Relaxed structures from a DFT study of interstitial H in amorphous Ga2O3

They can include metastable forms and reference structures, such as a clean host or a free molecule. Learned potentials proposed many of the starting structures, and made any amorphous part.

A periodic cell (Ga72HO108, charge -1), relaxed in r2SCAN:
181
Lattice="12.8044 0 0 0 12.8044 0 0 0 12.8044" pbc="T T T"
Ga 0.452 2.962 0.001
O 8.53 9.341 0.079
O 0.121 11.757 0.065
O 6.192 1.289 0.248
Ga 7.955 1.883 0.187
O 10.257 12.127 0.204
Ga 2.931 7.576 0.285
O 11.52 2.099 0.421
O 5.317 11.059 0.451
Ga 1.836 12.624 0.489
O 11.811 8.786 0.698
Ga 11.69 0.286 0.809
O 3.689 2.519 0.846
O 4.388 6.351 0.798
Ga 8.74 11.12 0.781
Ga 12.595 7.159 1.115
Ga 9.959 8.594 1.061
O 4 8.887 1.108
Ga 7.255 4.99 1.19
O 2.415 10.961 1.266
O 1.562 7.357 1.464
Ga 5.335 2.26 1.623
O 0.942 3.361 1.757
O 6.843 6.626 1.897
O 8.441 1.665 1.956
Ga 5.125 7.611 1.998
O 7.432 11.73 2.044
O 1.973 0.707 2.119
O 5.917 3.997 2.124
O 11.799 5.818 2.23
O 9.736 10.176 2.154
Ga 5.908 10.715 2.179
O 8.895 4.657 2.333
Ga 2.438 2.471 2.507
O 12.098 0.25 2.623
O 6.361 8.988 2.622
O 9.496 7.581 2.676
Ga 0.353 4.682 2.839
Ga 2.929 10.598 2.939
O 5.651 1.107 3.012
Ga 7.697 7.757 3.029
Ga 8.921 3.011 3.13
Ga 10.147 5.884 3.07
Ga 7.541 0.449 3.211
Ga 4.685 4.858 3.308
Ga 1.629 7.72 3.35
O 4.58 11.344 3.317
O 3.379 3.676 3.419
O 12.74 8.375 3.392
O 1.565 5.887 3.567
O 4.595 6.729 3.619
Ga 0.921 0.295 3.704
O 2.996 8.905 3.717
O 9.337 12.569 3.761
Ga 9.557 10.731 3.857
Ga 10.912 0.672 3.985
O 1.755 11.458 4.116
O 10.318 2.413 4.214
O 1.89 1.701 4.436
O 7.709 2.248 4.41
O 0.183 3.861 4.442
Ga 4.959 12.783 4.512
O 6.767 12.41 4.737
O 10.431 5.41 4.791
O 7.439 7.234 4.787
Ga 12.202 9.244 4.849
O 5.612 4.425 4.932
H 8.053 4.671 4.926
O 10.984 10.641 5.013
O 12.323 0.311 5.137
O 8.248 10.129 5.068
Ga 3.955 8.012 5.154
Ga 6.115 2.716 5.395
Ga 1.33 5.61 5.368
O 5.507 9.267 5.513
O 4.792 1.495 5.627
Ga 11.603 3.981 5.643
Ga 6.35 5.918 5.674
O 2.132 7.29 5.672
Ga 7.249 8.758 5.835
Ga 8.884 2.151 5.949
O 10.888 8.317 5.908
Ga 2.117 10.916 5.854
Ga 1.613 2.681 5.964
O 0.742 9.598 6.032
Ga 9.032 5.13 6.12
Ga 7.753 11.729 6.127
O 3.922 11.933 6.087
O 2.316 4.426 6.34
O 12.558 5.575 6.336
O 4.902 6.843 6.37
O 8.956 0.399 6.457
O 9.965 3.509 6.581
O 3.193 9.483 6.552
O 12.694 2.818 6.774
Ga 12.355 12.479 6.843
O 7.266 2.71 6.896
Ga 11.525 6.939 6.911
Ga 10.441 9.863 6.894
Ga 4.863 10.288 6.944
O 7.469 5.663 7.096
O 1.336 12.04 7.14
Ga 3.988 0.69 7.25
Ga 1.645 8.381 7.272
O 6.306 11.406 7.346
O 2.606 1.918 7.412
O 10.064 6.018 7.517
O 8.939 10.934 7.489
O 7.741 8.36 7.552
O 11.717 10.967 7.662
O 11.212 0.731 7.889
Ga 2.59 5.183 8.029
O 12.752 7.764 8.01
Ga 4.671 7.318 8.135
Ga 9.564 12.662 8.231
O 2.857 6.992 8.277
O 5.431 0.97 8.411
Ga 12.015 2.334 8.421
O 3.977 4.039 8.506
O 5.058 9.059 8.511
Ga 6.913 2.071 8.579
Ga 7.65 6.698 8.673
O 10.331 9.161 8.718
Ga 1.752 11.326 8.848
O 1.836 9.466 8.937
Ga 8.468 9.49 8.939
O 3.265 12.372 8.932
O 7.981 0.574 9.037
Ga 2.343 2.696 9.123
Ga 10.222 5.018 9.073
Ga 6.499 12.168 9.086
O 5.782 6.293 9.232
O 10.751 3.298 9.315
O 1.472 4.402 9.281
O 0.721 1.737 9.351
Ga 11.46 10.633 9.507
Ga 5.296 4.482 9.627
O 8.484 5.275 9.588
Ga 12.281 7.76 9.804
O 7.074 10.476 9.801
O 6.733 3.348 9.897
O 9.949 11.679 9.873
O 8.216 7.938 10.01
O 0.328 11.723 9.96
O 11.176 6.28 10.081
Ga 5.606 9.408 10.311
O 1.046 7.038 10.444
Ga 3.801 0.296 10.541
Ga 2.418 8.488 10.461
O 3.424 2.138 10.575
Ga 0.235 0.602 10.735
O 5.54 12.522 10.674
O 11.27 0.977 10.817
O 12.038 9.377 10.765
O 3.923 9.854 10.878
Ga 0.83 5.209 10.979
Ga 7.934 4.428 11.16
O 3.468 7.184 11.339
Ga 9.641 12.794 11.336
Ga 10.773 2.732 11.411
O 12.4 3.743 11.356
O 4.756 4.653 11.384
O 9.042 1.754 11.562
O 6.076 8.2 11.637
O 9.778 4.342 11.708
Ga 7.947 7.789 11.846
Ga 10.738 5.886 11.881
Ga 5.197 6.481 11.88
Ga 3.517 3.417 12.035
O 3.084 12.221 11.977
O 7.127 5.962 12.085
O 1.774 9.209 12.132
O 7.977 12.11 12.147
O 1.133 1.283 12.225
O 1.922 4.255 12.174
Ga 0.078 9.928 12.393
Ga 6.198 12.374 12.367
O 12.452 6.069 12.467
O 9.608 7.088 12.68
Ga 3.594 10.403 12.654
O 7.452 3.621 12.782

A periodic cell (Ga72HO108, charge -1), relaxed in HSE06:
181
Lattice="12.8044 0 0 0 12.8044 0 0 0 12.8044" pbc="T T T"
Ga 0.451 2.947 0.003
O 8.534 9.331 0.077
O 0.123 11.74 0.088
Ga 7.958 1.895 0.196
O 10.258 12.122 0.211
O 6.206 1.288 0.254
Ga 2.933 7.593 0.286
O 11.528 2.084 0.423
O 5.33 11.069 0.453
Ga 1.835 12.617 0.491
O 11.806 8.77 0.692
Ga 11.694 0.275 0.816
O 3.697 2.518 0.841
O 4.386 6.364 0.794
Ga 8.743 11.108 0.782
Ga 12.596 7.148 1.101
Ga 9.955 8.583 1.057
O 4.006 8.89 1.108
Ga 7.253 4.981 1.198
O 2.437 10.969 1.274
O 1.559 7.353 1.458
Ga 5.334 2.252 1.625
O 0.943 3.376 1.752
O 6.834 6.611 1.903
O 8.435 1.666 1.962
Ga 5.121 7.608 2
O 7.439 11.719 2.046
O 1.961 0.714 2.115
O 5.915 3.988 2.122
O 11.802 5.821 2.231
O 9.724 10.159 2.158
Ga 5.914 10.711 2.179
O 8.896 4.645 2.337
Ga 2.428 2.475 2.503
O 12.098 0.249 2.629
O 6.365 8.98 2.608
O 9.482 7.561 2.66
Ga 0.352 4.685 2.845
Ga 2.937 10.603 2.948
O 5.656 1.095 3.007
Ga 7.69 7.744 3.023
Ga 8.917 3.003 3.138
Ga 10.146 5.876 3.063
Ga 7.543 0.441 3.206
Ga 4.691 4.853 3.311
Ga 1.623 7.729 3.336
O 4.591 11.34 3.32
O 3.384 3.675 3.4
O 12.747 8.396 3.402
O 1.55 5.901 3.574
O 4.588 6.723 3.611
Ga 0.92 0.297 3.705
O 2.993 8.904 3.714
O 9.34 12.559 3.76
Ga 9.551 10.725 3.858
Ga 10.912 0.661 3.988
O 1.772 11.47 4.125
O 10.303 2.391 4.215
O 1.869 1.716 4.43
O 7.704 2.252 4.414
O 0.169 3.865 4.44
Ga 4.973 12.781 4.514
O 6.775 12.412 4.737
O 10.423 5.407 4.783
O 7.428 7.243 4.781
O 5.62 4.427 4.931
H 8.046 4.672 4.923
Ga 12.203 9.245 4.862
O 10.972 10.626 5.014
O 12.319 0.292 5.138
O 8.242 10.132 5.073
Ga 3.954 8.009 5.15
Ga 6.12 2.72 5.4
Ga 1.338 5.63 5.373
O 5.499 9.264 5.517
O 4.802 1.495 5.622
Ga 11.607 4.004 5.649
Ga 6.358 5.918 5.673
O 2.146 7.297 5.682
Ga 7.241 8.762 5.83
Ga 8.884 2.153 5.942
O 10.9 8.324 5.929
Ga 2.116 10.919 5.862
Ga 1.605 2.69 5.963
O 0.747 9.598 6.038
Ga 9.04 5.13 6.12
Ga 7.754 11.735 6.13
O 3.927 11.94 6.092
O 2.3 4.432 6.345
O 12.557 5.6 6.314
O 4.913 6.848 6.362
O 8.95 0.407 6.462
O 9.967 3.509 6.565
O 3.192 9.495 6.555
O 12.692 2.834 6.775
Ga 12.355 12.475 6.848
O 7.267 2.71 6.897
Ga 11.531 6.948 6.93
Ga 10.434 9.872 6.897
Ga 4.863 10.29 6.943
O 7.485 5.677 7.087
O 1.331 12.031 7.149
Ga 3.991 0.697 7.244
Ga 1.654 8.386 7.278
O 6.304 11.407 7.344
O 2.607 1.922 7.406
O 10.085 6.002 7.516
O 7.729 8.364 7.546
O 8.937 10.944 7.486
O 11.71 10.97 7.665
O 11.212 0.732 7.885
Ga 2.591 5.178 8.035
O 12.761 7.764 8.024
Ga 4.67 7.319 8.123
Ga 9.561 12.668 8.231
O 2.864 6.983 8.268
O 5.43 0.97 8.405
Ga 12.011 2.336 8.413
O 3.974 4.04 8.513
O 5.048 9.057 8.511
Ga 6.909 2.073 8.577
Ga 7.644 6.699 8.671
O 10.312 9.18 8.717
O 1.848 9.465 8.947
Ga 8.453 9.49 8.929
Ga 1.749 11.326 8.857
O 3.252 12.379 8.943
O 7.975 0.577 9.03
Ga 2.341 2.69 9.121
Ga 10.222 5.02 9.08
Ga 6.497 12.171 9.083
O 5.78 6.289 9.21
O 0.714 1.74 9.344
O 10.761 3.307 9.31
O 1.479 4.396 9.284
Ga 11.448 10.629 9.506
Ga 5.294 4.488 9.626
O 8.485 5.285 9.588
Ga 12.303 7.75 9.818
O 7.061 10.475 9.79
O 6.735 3.361 9.884
O 9.955 11.696 9.872
O 8.206 7.942 10
O 0.324 11.725 9.961
O 11.176 6.287 10.08
Ga 5.6 9.404 10.306
Ga 3.801 0.294 10.546
O 1.056 7.023 10.455
Ga 2.421 8.498 10.476
O 3.418 2.134 10.574
Ga 0.229 0.607 10.723
O 5.543 12.533 10.673
O 11.268 0.98 10.823
O 12.047 9.375 10.756
O 3.927 9.856 10.894
Ga 0.833 5.193 10.983
Ga 7.933 4.44 11.157
O 3.471 7.199 11.345
Ga 9.646 12.79 11.347
Ga 10.776 2.728 11.417
O 12.399 3.736 11.367
O 4.748 4.659 11.377
O 9.05 1.744 11.584
O 6.078 8.193 11.62
O 9.779 4.34 11.69
Ga 7.947 7.788 11.834
Ga 10.733 5.885 11.872
Ga 5.194 6.484 11.885
Ga 3.519 3.412 12.031
O 3.092 12.226 11.987
O 7.122 5.964 12.083
O 1.767 9.205 12.14
O 7.983 12.094 12.147
O 1.122 1.267 12.221
O 1.92 4.234 12.167
Ga 0.072 9.922 12.394
Ga 6.211 12.378 12.362
O 12.443 6.061 12.461
O 9.605 7.087 12.664
Ga 3.612 10.416 12.664
O 7.463 3.629 12.78

A periodic cell (Ga72HO108, charge -1), relaxed in r2SCAN:
181
Lattice="12.8044 0 0 0 12.8044 0 0 0 12.8044" pbc="T T T"
Ga 0.518 2.958 0.031
O 8.551 9.355 0.088
O 0.163 11.777 0.062
O 10.283 12.156 0.246
O 6.346 1.314 0.284
Ga 8.127 1.923 0.326
Ga 2.904 7.654 0.308
O 11.603 2.105 0.443
O 5.382 11.143 0.463
Ga 1.88 12.654 0.497
Ga 11.73 0.288 0.837
O 3.703 2.463 0.83
O 11.817 8.831 0.757
Ga 8.761 11.164 0.826
O 4.365 6.395 0.868
Ga 7.352 5.068 1.093
Ga 9.959 8.628 1.086
O 4.034 8.962 1.062
Ga 12.613 7.237 1.31
O 2.456 10.991 1.256
Ga 5.417 2.361 1.503
O 1.603 7.438 1.55
O 5.766 4.186 1.573
O 1.078 3.366 1.783
O 6.878 6.739 1.789
Ga 5.191 7.775 1.926
O 2.036 0.714 2.14
O 8.55 1.781 2.107
O 7.483 11.913 2.088
O 9.71 10.214 2.196
Ga 6.011 10.836 2.19
O 8.856 4.688 2.323
O 11.774 5.809 2.336
O 12.153 0.214 2.643
Ga 2.538 2.468 2.581
O 6.421 9.092 2.619
O 9.524 7.635 2.704
Ga 0.344 4.648 2.82
Ga 4.783 5.11 2.875
Ga 2.964 10.626 2.924
O 5.802 1.577 3.136
Ga 10.07 5.914 3.054
Ga 7.7 7.77 3.054
Ga 9.026 3.128 3.342
O 4.617 11.434 3.276
Ga 7.634 0.631 3.38
O 3.807 3.562 3.436
O 12.771 8.241 3.418
O 1.658 5.775 3.508
O 4.52 6.881 3.489
Ga 1.721 7.651 3.478
Ga 0.97 0.303 3.709
O 2.999 8.983 3.768
Ga 9.579 10.771 3.909
O 9.406 12.62 3.857
Ga 10.976 0.738 4
O 10.682 2.559 4.013
O 6.135 4.589 4.118
O 1.85 11.501 4.15
O 1.905 1.784 4.402
O 0.244 3.86 4.449
O 7.908 2.324 4.618
Ga 5.282 2.848 4.588
O 10.046 5.136 4.704
O 7.484 7.153 4.747
Ga 4.964 12.555 4.712
Ga 12.193 9.151 4.845
O 6.79 12.42 4.757
O 11.022 10.578 5.037
Ga 4.05 8.004 5.096
O 8.261 10.102 5.092
O 12.386 0.304 5.151
Ga 1.23 5.527 5.313
O 4.578 1.349 5.497
Ga 11.488 3.707 5.459
O 5.57 9.213 5.543
O 2.089 7.226 5.564
Ga 6.146 5.485 5.709
Ga 7.312 8.62 5.808
O 10.899 8.246 5.949
Ga 2.148 10.82 5.851
Ga 1.576 2.659 5.996
O 0.761 9.531 6.004
O 12.36 5.549 6.094
Ga 7.771 11.656 6.162
O 3.972 11.782 6.208
O 5.375 3.79 6.298
Ga 9.198 5.106 6.34
O 4.905 6.741 6.292
Ga 8.421 2.149 6.419
O 2.228 4.423 6.386
O 8.903 0.32 6.537
O 3.233 9.358 6.54
O 9.884 3.381 6.557
O 12.642 2.755 6.731
Ga 12.379 12.397 6.831
O 7.543 5.525 6.915
Ga 10.485 9.792 6.94
H 4.682 3.72 6.985
Ga 11.576 6.893 6.971
Ga 4.912 10.181 7.008
O 1.377 11.979 7.121
Ga 1.69 8.323 7.238
Ga 4.013 0.681 7.272
O 2.62 1.925 7.42
O 6.345 11.334 7.375
O 8.982 10.816 7.543
O 7.795 8.247 7.551
O 10.148 5.989 7.676
O 11.791 10.877 7.679
O 11.236 0.629 7.9
O 0.044 7.652 8.029
Ga 2.501 5.189 8.065
Ga 4.69 7.233 8.061
O 2.868 6.973 8.231
O 5.538 0.977 8.314
Ga 9.562 12.59 8.27
Ga 7.092 2.085 8.437
Ga 11.997 2.258 8.389
O 3.91 4.05 8.542
O 5.086 8.954 8.524
Ga 7.676 6.633 8.619
O 10.411 9.075 8.772
Ga 1.802 11.312 8.84
O 1.88 9.449 8.929
O 3.294 12.402 8.931
Ga 8.512 9.418 8.963
Ga 2.321 2.697 9.141
O 5.826 6.185 9.092
Ga 6.543 12.163 9.095
O 8.041 0.492 9.169
O 0.722 1.722 9.343
O 10.806 3.246 9.334
O 1.423 4.401 9.322
Ga 10.272 4.985 9.287
O 8.456 5.19 9.49
Ga 11.524 10.617 9.532
Ga 5.311 4.409 9.619
Ga 12.306 7.779 9.819
O 7.089 10.421 9.801
O 6.727 3.27 9.893
O 10.016 11.627 9.908
O 8.22 7.87 10.02
O 0.391 11.71 9.961
O 11.234 6.308 10.182
Ga 5.64 9.358 10.321
Ga 3.833 0.314 10.542
O 1.073 7.049 10.479
Ga 2.45 8.501 10.476
O 3.444 2.151 10.567
Ga 0.28 0.58 10.745
O 5.57 12.555 10.666
O 11.321 0.953 10.838
O 12.097 9.379 10.802
O 3.965 9.866 10.873
Ga 0.845 5.248 11.047
Ga 7.934 4.369 11.095
Ga 9.673 12.774 11.343
Ga 10.835 2.718 11.41
O 12.424 3.796 11.438
O 4.76 4.65 11.368
O 3.487 7.194 11.381
O 9.853 4.4 11.51
O 9.136 1.739 11.646
O 6.083 8.163 11.67
Ga 5.186 6.445 11.936
Ga 7.962 7.775 11.866
Ga 3.533 3.407 12.04
O 7.134 5.925 12.038
Ga 10.804 5.912 11.988
O 3.118 12.238 11.973
O 8.03 12.052 12.122
O 1.199 1.299 12.21
O 1.959 4.272 12.2
O 1.807 9.208 12.153
Ga 6.283 12.429 12.338
Ga 0.112 9.933 12.434
O 12.495 6.13 12.622
Ga 3.672 10.464 12.645
O 7.691 3.637 12.775
O 9.597 7.063 12.75

A periodic cell (Ga72HO108, charge -1), relaxed in HSE06:
181
Lattice="12.8044 0 0 0 12.8044 0 0 0 12.8044" pbc="T T T"
Ga 0.515 2.94 0.031
O 8.558 9.361 0.084
O 0.168 11.76 0.085
O 10.291 12.147 0.248
O 6.344 1.318 0.294
Ga 8.118 1.931 0.322
Ga 2.916 7.664 0.313
O 11.612 2.087 0.447
O 5.397 11.153 0.47
Ga 1.88 12.644 0.499
O 11.822 8.82 0.743
Ga 11.736 0.276 0.846
O 3.712 2.481 0.833
Ga 8.765 11.165 0.833
O 4.374 6.409 0.86
Ga 7.353 5.068 1.094
Ga 9.966 8.631 1.068
O 4.045 8.964 1.069
Ga 12.618 7.221 1.264
O 2.48 10.995 1.265
Ga 5.417 2.368 1.513
O 1.599 7.425 1.537
O 5.78 4.189 1.609
O 1.077 3.377 1.778
O 6.881 6.73 1.799
Ga 5.198 7.768 1.932
O 2.03 0.718 2.137
O 8.549 1.774 2.095
O 7.49 11.907 2.102
O 9.702 10.206 2.202
Ga 6.021 10.832 2.194
O 8.867 4.678 2.322
O 11.791 5.814 2.313
Ga 2.525 2.469 2.573
O 6.432 9.086 2.603
O 12.158 0.212 2.65
O 9.534 7.616 2.652
Ga 0.355 4.661 2.819
Ga 4.797 5.101 2.909
Ga 2.974 10.62 2.933
Ga 10.086 5.91 3.033
Ga 7.721 7.775 3.037
O 5.803 1.587 3.142
Ga 9.047 3.108 3.321
O 4.63 11.416 3.288
Ga 7.638 0.638 3.387
O 3.797 3.555 3.433
O 12.774 8.265 3.429
O 1.654 5.791 3.517
O 4.53 6.871 3.49
Ga 1.706 7.66 3.465
Ga 0.974 0.298 3.712
O 2.999 8.97 3.76
Ga 9.576 10.778 3.91
O 9.417 12.625 3.858
Ga 10.986 0.738 4.006
O 10.695 2.559 4.008
O 6.1 4.562 4.177
O 1.873 11.506 4.161
O 1.877 1.799 4.394
O 0.236 3.892 4.45
O 7.939 2.314 4.601
Ga 5.236 2.821 4.59
O 10.082 5.167 4.693
O 7.565 7.185 4.728
Ga 4.967 12.529 4.729
O 6.789 12.436 4.766
Ga 12.197 9.161 4.858
O 11.012 10.572 5.04
Ga 4.039 7.985 5.097
O 8.255 10.124 5.096
O 12.389 0.285 5.154
Ga 1.228 5.537 5.318
O 4.545 1.322 5.487
Ga 11.484 3.727 5.455
O 2.096 7.228 5.571
O 5.566 9.184 5.552
Ga 6.089 5.407 5.787
Ga 7.322 8.62 5.792
Ga 2.152 10.818 5.863
Ga 1.566 2.664 5.996
O 10.913 8.26 5.965
O 0.768 9.532 6.013
O 12.374 5.558 6.12
Ga 7.771 11.667 6.168
O 3.975 11.769 6.225
O 5.336 3.732 6.337
Ga 9.193 5.138 6.301
O 4.898 6.723 6.3
Ga 8.427 2.157 6.406
O 2.218 4.423 6.387
O 8.901 0.33 6.542
O 9.87 3.411 6.53
O 3.236 9.354 6.541
O 12.633 2.758 6.72
Ga 12.38 12.396 6.839
O 7.539 5.525 6.904
Ga 10.478 9.805 6.941
H 4.653 3.676 7.034
Ga 11.579 6.903 6.979
Ga 4.919 10.164 7.007
O 1.375 11.968 7.132
Ga 1.695 8.323 7.243
Ga 4.001 0.673 7.277
O 2.615 1.926 7.419
O 6.341 11.33 7.373
O 7.783 8.249 7.542
O 8.978 10.831 7.542
O 10.138 5.999 7.653
O 11.783 10.883 7.683
O 11.235 0.633 7.896
O 0.042 7.668 8.037
Ga 2.5 5.18 8.066
Ga 4.681 7.235 8.062
O 2.865 6.961 8.225
O 5.531 0.972 8.305
Ga 9.558 12.599 8.271
Ga 7.084 2.085 8.428
Ga 11.992 2.262 8.38
O 3.91 4.049 8.546
O 5.077 8.95 8.53
Ga 7.669 6.641 8.613
O 10.383 9.1 8.769
O 1.897 9.448 8.941
Ga 8.491 9.424 8.946
Ga 1.794 11.309 8.852
O 3.275 12.412 8.947
Ga 2.314 2.688 9.142
O 5.823 6.182 9.074
Ga 6.537 12.169 9.09
O 8.03 0.497 9.156
O 0.713 1.723 9.334
O 10.814 3.263 9.318
O 1.43 4.391 9.324
Ga 10.267 4.99 9.252
O 8.462 5.211 9.493
Ga 11.502 10.607 9.529
Ga 5.308 4.417 9.622
Ga 12.336 7.762 9.831
O 7.075 10.426 9.791
O 6.732 3.291 9.875
O 10.02 11.649 9.91
O 8.2 7.882 10.007
O 0.382 11.71 9.967
O 11.236 6.303 10.154
Ga 5.637 9.358 10.323
O 1.09 7.029 10.483
Ga 2.457 8.511 10.493
Ga 3.832 0.314 10.551
O 3.436 2.149 10.569
Ga 0.27 0.586 10.733
O 5.573 12.568 10.668
O 11.317 0.963 10.84
O 12.107 9.372 10.786
O 3.973 9.871 10.894
Ga 0.842 5.229 11.046
Ga 7.935 4.382 11.092
Ga 10.833 2.72 11.414
O 12.421 3.782 11.443
O 4.752 4.658 11.366
O 3.496 7.211 11.386
Ga 9.681 12.776 11.356
O 9.848 4.394 11.51
O 9.143 1.736 11.66
O 6.09 8.161 11.66
Ga 5.189 6.452 11.94
Ga 7.966 7.784 11.851
Ga 3.532 3.408 12.037
O 7.134 5.928 12.038
Ga 10.79 5.914 11.952
O 3.133 12.245 11.989
O 8.034 12.064 12.139
O 1.189 1.281 12.206
O 1.951 4.252 12.193
O 1.8 9.202 12.159
Ga 6.287 12.438 12.338
Ga 0.111 9.929 12.426
O 12.479 6.124 12.586
O 9.602 7.081 12.705
Ga 3.696 10.475 12.661
O 7.679 3.643 12.768

A periodic cell (Ga72HO108, charge -1), relaxed in r2SCAN:
181
Lattice="12.8044 0 0 0 12.8044 0 0 0 12.8044" pbc="T T T"
Ga 0.486 2.972 0.001
O 8.495 9.351 0.15
O 0.111 11.757 0.084
Ga 2.915 7.584 0.25
O 10.243 12.146 0.19
O 6.214 1.301 0.313
Ga 7.968 1.915 0.29
O 11.527 2.105 0.47
O 5.306 11.096 0.488
Ga 1.811 12.621 0.499
O 11.792 8.813 0.67
Ga 11.687 0.271 0.819
O 4.368 6.35 0.79
Ga 8.729 11.159 0.826
O 3.693 2.513 0.874
Ga 12.577 7.195 1.085
Ga 9.965 8.651 1.087
O 3.991 8.886 1.061
Ga 7.278 5.019 1.184
O 2.423 10.966 1.294
O 1.544 7.378 1.425
Ga 5.34 2.293 1.664
O 0.986 3.408 1.738
O 6.892 6.726 1.759
Ga 5.135 7.645 1.93
O 5.893 4.063 2.038
O 1.953 0.729 2.107
O 8.468 1.725 2.052
O 7.45 11.795 2.12
O 11.799 5.872 2.232
O 9.751 10.249 2.178
Ga 5.927 10.777 2.204
O 8.846 4.689 2.362
O 12.099 0.2 2.618
Ga 2.432 2.487 2.558
O 6.323 9.03 2.617
O 9.502 7.657 2.678
Ga 0.41 4.767 2.777
Ga 10.113 5.944 2.992
Ga 7.689 7.83 2.986
Ga 2.955 10.616 2.967
O 5.742 1.277 3.149
Ga 9.039 3.057 3.223
Ga 7.594 0.517 3.321
Ga 4.734 4.869 3.302
Ga 1.643 7.797 3.295
O 4.595 11.418 3.323
O 3.427 3.685 3.445
O 12.747 8.429 3.358
O 1.618 5.971 3.533
O 4.627 6.734 3.549
Ga 0.921 0.288 3.691
O 3.041 8.914 3.731
O 9.364 12.644 3.848
Ga 9.52 10.785 3.892
Ga 10.95 0.753 3.972
O 10.651 2.578 3.976
O 1.76 11.467 4.122
O 1.89 1.722 4.398
O 0.288 3.958 4.383
O 7.907 2.332 4.579
Ga 4.958 12.785 4.583
O 10.228 5.354 4.688
O 7.459 7.247 4.712
O 5.831 4.414 4.789
Ga 12.176 9.271 4.824
O 6.78 12.487 4.835
O 8.132 10.116 4.992
O 10.954 10.657 5.024
O 12.337 0.324 5.124
Ga 4.067 7.81 5.069
Ga 6.107 2.662 5.305
Ga 1.325 5.614 5.32
Ga 11.556 3.893 5.414
O 4.724 1.526 5.619
O 5.446 9.138 5.575
Ga 6.688 5.751 5.729
O 2.283 7.252 5.707
Ga 7.238 8.7 5.839
Ga 1.665 2.702 5.936
O 10.869 8.335 5.882
Ga 2.089 10.934 5.867
O 0.742 9.558 5.991
Ga 9.035 5.222 6.147
O 12.47 5.614 6.138
O 3.916 11.953 6.079
Ga 7.725 11.671 6.21
O 2.311 4.459 6.34
O 5.134 6.641 6.345
Ga 8.716 2.18 6.405
O 9.93 3.57 6.405
O 8.883 0.325 6.609
O 12.715 2.843 6.629
O 3.115 9.588 6.687
Ga 12.326 12.492 6.832
Ga 11.544 6.964 6.856
Ga 10.428 9.864 6.901
O 7 2.76 6.964
Ga 4.807 10.234 6.966
O 1.302 12.047 7.139
Ga 4.003 0.702 7.265
Ga 1.683 8.387 7.258
O 2.607 1.929 7.405
O 8.822 10.676 7.44
O 6.231 11.328 7.368
O 10.03 6.122 7.49
O 7.71 8.13 7.568
O 11.699 10.976 7.643
O 11.306 0.802 7.899
Ga 2.558 5.207 8.028
Ga 4.737 7.229 8.043
O 12.797 7.698 7.976
Ga 12.163 2.418 8.318
O 2.922 6.988 8.276
Ga 9.533 0.237 8.413
O 9.019 2.159 8.421
O 5.417 0.935 8.454
O 5.064 8.952 8.513
O 3.923 4.033 8.551
Ga 7.011 1.978 8.706
H 9.744 2.8 8.715
O 10.373 9.147 8.75
Ga 1.716 11.322 8.84
Ga 7.647 6.771 8.886
Ga 8.477 9.486 8.93
O 3.229 12.36 8.94
O 1.747 9.459 8.973
Ga 2.397 2.731 9.122
O 10.959 3.512 9.127
Ga 10.261 5.162 9.061
O 5.849 6.175 9.131
Ga 6.365 12.053 9.124
O 7.809 0.333 9.284
O 0.767 1.793 9.349
O 1.429 4.423 9.262
O 8.438 5.201 9.397
Ga 11.443 10.698 9.486
Ga 5.284 4.4 9.644
Ga 12.264 7.851 9.758
O 7.024 10.374 9.813
O 9.947 11.764 9.824
O 0.296 11.78 9.945
O 6.714 3.303 9.991
O 11.101 6.427 10.099
O 8.289 7.974 10.114
Ga 5.561 9.341 10.317
O 1 7.057 10.437
Ga 3.748 0.283 10.548
Ga 2.401 8.484 10.453
O 3.432 2.136 10.599
Ga 0.196 0.665 10.695
O 5.447 12.438 10.726
O 11.224 1.052 10.791
O 12.031 9.443 10.757
O 3.901 9.838 10.88
Ga 0.811 5.222 10.964
Ga 7.916 4.39 11.108
O 3.45 7.161 11.312
Ga 9.573 12.798 11.34
O 12.379 3.743 11.384
O 4.741 4.639 11.388
O 9.786 4.376 11.523
Ga 10.776 2.725 11.565
O 9.04 1.764 11.653
O 6.05 8.156 11.654
Ga 10.71 5.936 11.874
Ga 5.173 6.444 11.888
Ga 7.918 7.797 11.939
O 7.129 5.939 11.984
O 3.03 12.202 11.981
Ga 3.513 3.403 12.062
O 1.92 4.258 12.143
O 1.764 9.211 12.131
O 1.102 1.284 12.214
O 7.952 12.085 12.173
Ga 0.077 9.952 12.372
Ga 6.183 12.4 12.378
O 12.424 6.064 12.466
Ga 3.587 10.418 12.66
O 7.549 3.655 12.803
O 9.579 7.075 12.752
